Relaxed structures: Cc Cu2GeS3(010) on Pnma CaTiO3(100)

2 cells of Cu2GeS3(010) on 2 of CaTiO3(100), with [101] along [010]; the film is strained by +2.8% and +2.4% in the plane and −1.8% along its normal. The learned potential PET-MAD placed the film on the substrate, for up to three pairs of terminations. DFT then relaxed up to 6 Å on each side of the interface, with the rest of the substrate held and the rest of the film rigid, and the same atoms of each slab alone.

The interface (28 Ca, 32 Cu, 16 Ge, 84 O, 48 S and 28 Ti atoms), relaxed in r2SCAN+rVV10:
236
Lattice="0 7.62 0 -10.725 0 0 0 0 53.76" pbc="T T F"
O -7.066 0.098 6.811
O -1.703 0.098 6.811
O -7.066 3.716 6.807
O -1.704 3.716 6.807
O -10.36 1.906 7.463
O -4.997 1.906 7.463
Ca -8.032 5.717 7.566
Ca -2.67 5.717 7.566
O -5.432 5.716 7.688
O -0.069 5.716 7.688
Ti -5.592 0.077 7.76
Ti -0.229 0.077 7.76
Ti -5.592 3.736 7.757
Ti -0.23 3.736 7.757
Ca -8.136 1.908 7.883
Ca -2.773 1.908 7.883
O -9.077 4.031 8.829
O -3.715 4.031 8.829
O -9.077 7.401 8.829
O -3.715 7.401 8.829
O -6.397 0.264 9.381
O -1.035 0.264 9.381
O -6.396 3.547 9.381
O -1.033 3.547 9.381
Ca -10.694 5.715 10.215
Ca -5.332 5.715 10.215
O -8.434 1.906 10.357
O -3.071 1.906 10.357
Ti -8.12 3.816 10.419
Ti -2.758 3.816 10.419
Ti -8.121 7.617 10.418
Ti -2.758 7.617 10.418
O -7.649 5.715 10.515
O -2.286 5.715 10.515
Ca -5.449 1.905 10.742
Ca -0.086 1.905 10.742
O -9.606 4.124 11.585
O -4.244 4.124 11.585
O -9.606 7.306 11.585
O -4.244 7.306 11.585
O -6.922 0.304 12.03
O -1.559 0.304 12.03
O -6.922 3.506 12.03
O -1.559 3.506 12.03
Ca -8.088 5.715 12.947
Ca -2.725 5.715 12.947
O -10.317 1.905 13.073
O -4.954 1.905 13.073
Ti -5.363 0 13.172
Ti 0 0 13.172
Ti -5.363 3.81 13.172
Ti 0 3.81 13.172
O -5.771 5.715 13.271
O -0.408 5.715 13.271
Ca -8 1.905 13.397
Ca -2.637 1.905 13.397
O -9.166 4.114 14.315
O -3.803 4.114 14.315
O -9.166 7.316 14.315
O -3.803 7.316 14.315
O -6.485 0.304 14.752
O -1.122 0.304 14.752
O -6.485 3.506 14.752
O -1.122 3.506 14.752
Ca -10.681 5.715 15.669
Ca -5.319 5.715 15.669
O -8.452 1.905 15.795
O -3.089 1.905 15.795
Ti -8.044 0 15.894
Ti -2.681 0 15.894
Ti -8.044 3.81 15.894
Ti -2.681 3.81 15.894
O -7.636 5.715 15.993
O -2.273 5.715 15.993
Ca -5.406 1.905 16.119
Ca -0.044 1.905 16.119
O -9.603 4.114 17.037
O -4.24 4.114 17.037
O -9.603 7.316 17.037
O -4.24 7.316 17.037
O -6.922 0.304 17.474
O -1.559 0.304 17.474
O -6.922 3.506 17.474
O -1.559 3.506 17.474
Ca -8.088 5.715 18.392
Ca -2.725 5.715 18.392
O -10.317 1.905 18.517
O -4.954 1.905 18.517
Ti -5.363 0 18.616
Ti 0 0 18.616
Ti -5.363 3.81 18.616
Ti 0 3.81 18.616
O -5.771 5.715 18.715
O -0.408 5.715 18.715
Ca -8 1.905 18.841
Ca -2.637 1.905 18.841
O -9.17 4.092 19.746
O -3.808 7.338 19.746
O -3.825 4.092 19.759
O -9.186 7.338 19.759
O -6.487 0.284 20.225
O -1.133 0.288 20.225
O -6.496 3.522 20.225
O -1.125 3.525 20.226
Ca -10.695 5.719 21.072
Ca -5.333 5.71 21.068
O -8.406 1.907 21.267
O -3.045 1.902 21.265
Ti -8.027 3.825 21.338
Ti -2.665 7.604 21.338
Ti -2.626 3.81 21.368
O -7.695 5.712 21.422
O -2.33 5.717 21.42
Ti -7.989 7.618 21.367
Ca -10.704 1.909 21.452
Ca -5.341 1.9 21.45
O -9.728 4.04 22.356
O -4.359 4.057 22.394
O -9.722 7.38 22.392
O -4.365 7.382 22.357
O -7.145 0.2 23.036
O -1.74 0.195 23.042
O -7.1 3.615 23.043
O -1.785 3.606 23.037
O -10.589 1.891 23.812
O -5.219 1.918 23.803
Ti -10.662 3.858 23.944
Ti -5.351 3.857 23.884
Ti -10.715 7.571 23.883
Ti -5.299 7.573 23.945
Ca -8.073 5.698 23.979
O -5.75 5.695 23.978
Ca -2.716 5.729 23.972
O -0.388 5.734 23.959
Ca -8.248 1.932 24.144
Ca -2.88 1.875 24.159
O -9.267 3.921 25.017
O -3.903 7.512 25.018
O -3.944 3.899 25.181
O -9.308 7.516 25.178
S -7.182 1.762 26.659
S -1.828 2.036 26.69
S -1.819 5.632 26.704
S -7.194 5.784 26.737
Cu -8.338 3.772 26.85
Ge -3.146 3.867 26.843
Ge -8.51 7.565 26.841
Cu -2.973 0.008 26.852
S -4.511 0.019 28.527
Cu -5.829 1.882 28.52
Cu -0.451 1.938 28.532
S -9.874 3.811 28.527
S -4.602 3.801 28.493
Cu -0.445 5.682 28.539
Cu -5.792 5.759 28.544
S -9.964 7.617 28.494
Cu -8.558 0.022 30.318
S -7.218 1.888 30.335
S -1.902 1.898 30.337
Ge -8.543 3.684 30.293
Cu -3.197 3.836 30.317
S -7.262 5.707 30.34
S -1.857 5.7 30.341
Ge -3.182 7.498 30.293
S -9.906 0.007 32.177
Ge -0.511 1.795 32.208
Cu -5.878 1.935 32.167
S -9.94 3.799 32.167
S -4.543 3.817 32.177
Ge -5.873 5.605 32.208
Cu -0.516 5.745 32.167
S -4.577 7.609 32.167
Cu -8.51 0.018 33.995
Cu -3.143 0.013 33.984
S -7.219 1.911 34.02
S -1.861 1.913 33.965
Cu -8.506 3.823 33.984
Cu -3.147 3.828 33.995
S -7.224 5.723 33.965
S -1.856 5.721 34.02
S -4.543 0.006 35.804
Ge -5.872 1.795 35.779
Cu -0.511 1.932 35.81
S -9.905 3.816 35.804
S -4.576 3.797 35.818
Ge -0.509 5.605 35.779
Cu -5.873 5.742 35.81
S -9.939 7.607 35.818
Cu -3.197 0.03 37.649
S -7.258 1.894 37.648
Cu -8.559 3.84 37.649
S -1.896 5.704 37.648
S -1.862 1.912 37.658
Ge -3.192 3.7 37.69
S -7.224 5.722 37.658
Ge -8.555 7.51 37.69
S -9.905 0.008 39.446
S -4.543 3.818 39.446
S -4.537 0.006 39.501
Cu -5.825 1.918 39.466
Cu -0.466 1.923 39.477
S -9.9 3.816 39.501
Cu -5.828 5.733 39.477
Cu -0.462 5.728 39.466
Cu -8.555 0.027 41.292
S -7.224 1.911 41.285
S -1.895 1.892 41.3
Ge -8.553 3.7 41.261
Cu -3.192 3.837 41.292
S -7.257 5.702 41.3
S -1.861 5.721 41.285
Ge -3.191 7.51 41.261
S -9.899 0.015 43.133
S -9.939 3.788 43.13
S -4.536 3.825 43.133
S -4.577 7.598 43.13
Ge -0.527 1.791 43.175
Cu -5.875 1.941 43.151
Ge -5.889 5.601 43.175
Cu -0.512 5.751 43.151
S -1.874 1.911 44.927
S -7.237 5.721 44.927
Cu -8.579 0.002 45.02
S -7.239 1.882 45.023
Cu -8.532 3.796 44.978
Cu -3.216 3.812 45.02
S -1.877 5.692 45.023
Cu -3.169 7.606 44.978
Ge -5.471 1.9 46.318
Cu -0.047 1.881 46.255
Cu -5.409 5.69 46.255
Ge -0.108 5.71 46.318
S -4.491 0.045 46.884
S -9.854 3.855 46.884
S -4.51 3.741 46.952
S -9.873 7.551 46.952

The strained slab of Cc Cu2GeS3(010) alone (32 Cu, 16 Ge and 48 S atoms), relaxed in r2SCAN+rVV10:
96
Lattice="0 7.62 0 -10.725 0 0 0 0 33.6" pbc="T T F"
S -7.205 1.855 6.594
S -1.843 5.666 6.595
S -1.824 1.938 6.652
S -7.187 5.748 6.652
Ge -8.158 0 7.244
Ge -2.795 3.81 7.245
Cu -8.111 3.794 7.25
Cu -2.748 7.604 7.251
Cu -5.898 1.888 8.494
Cu -0.487 1.905 8.527
S -4.588 3.784 8.516
Cu -5.849 5.715 8.527
Cu -0.535 5.698 8.495
S -9.95 7.594 8.516
S -4.562 0.003 8.605
S -9.925 3.813 8.605
Cu -8.574 0.028 10.368
S -7.232 1.905 10.392
S -1.915 1.873 10.399
Ge -8.582 3.681 10.364
Cu -3.212 3.838 10.368
S -7.277 5.683 10.399
S -1.869 5.715 10.392
Ge -3.219 7.491 10.364
Cu -5.894 1.924 12.233
S -9.955 3.787 12.232
S -4.559 3.806 12.242
Cu -0.531 5.734 12.233
S -9.921 7.616 12.242
S -4.593 7.597 12.232
Ge -0.527 1.784 12.274
Ge -5.889 5.594 12.274
Cu -3.159 0.002 14.05
S -1.877 1.902 14.03
Cu -8.522 3.812 14.05
S -7.24 5.712 14.03
Cu -8.525 0.006 14.06
S -7.234 1.9 14.085
Cu -3.163 3.816 14.06
S -1.872 5.71 14.085
Ge -5.888 1.784 15.845
Ge -0.525 5.594 15.845
Cu -0.527 1.92 15.876
S -9.921 3.804 15.869
S -4.592 3.786 15.884
Cu -5.889 5.73 15.876
S -9.954 7.596 15.884
S -4.558 7.614 15.869
Cu -3.213 0.019 17.715
S -7.274 1.882 17.714
S -1.878 1.901 17.724
Cu -8.575 3.829 17.715
S -7.24 5.711 17.724
S -1.911 5.692 17.714
Ge -3.208 3.689 17.756
Ge -8.57 7.499 17.756
Cu -5.84 1.907 19.531
Cu -0.482 1.911 19.542
S -4.559 3.807 19.512
Cu -5.844 5.721 19.542
Cu -0.478 5.717 19.531
S -9.921 7.617 19.512
S -9.916 3.805 19.567
S -4.553 7.615 19.567
Ge -8.569 3.689 21.326
Ge -3.206 7.499 21.326
Cu -8.57 0.015 21.357
S -7.239 1.899 21.351
S -1.911 1.881 21.365
Cu -3.208 3.825 21.357
S -7.273 5.691 21.365
S -1.877 5.709 21.351
S -9.915 0.004 23.198
Ge -0.542 1.779 23.241
Cu -5.891 1.929 23.217
S -9.955 3.777 23.195
S -4.552 3.814 23.198
Ge -5.905 5.589 23.241
Cu -0.528 5.739 23.217
S -4.592 7.587 23.195
S -1.89 1.899 24.992
Cu -8.547 3.784 25.043
S -7.252 5.709 24.992
Cu -3.185 7.594 25.043
S -7.255 1.871 25.089
Cu -3.232 3.801 25.086
S -1.893 5.681 25.089
Cu -8.595 7.611 25.086
Cu -0.063 1.869 26.32
Cu -5.425 5.679 26.32
Ge -5.487 1.889 26.384
Ge -0.124 5.699 26.384
S -4.507 0.033 26.949
S -9.87 3.843 26.949
S -4.526 3.73 27.017
S -9.888 7.54 27.017
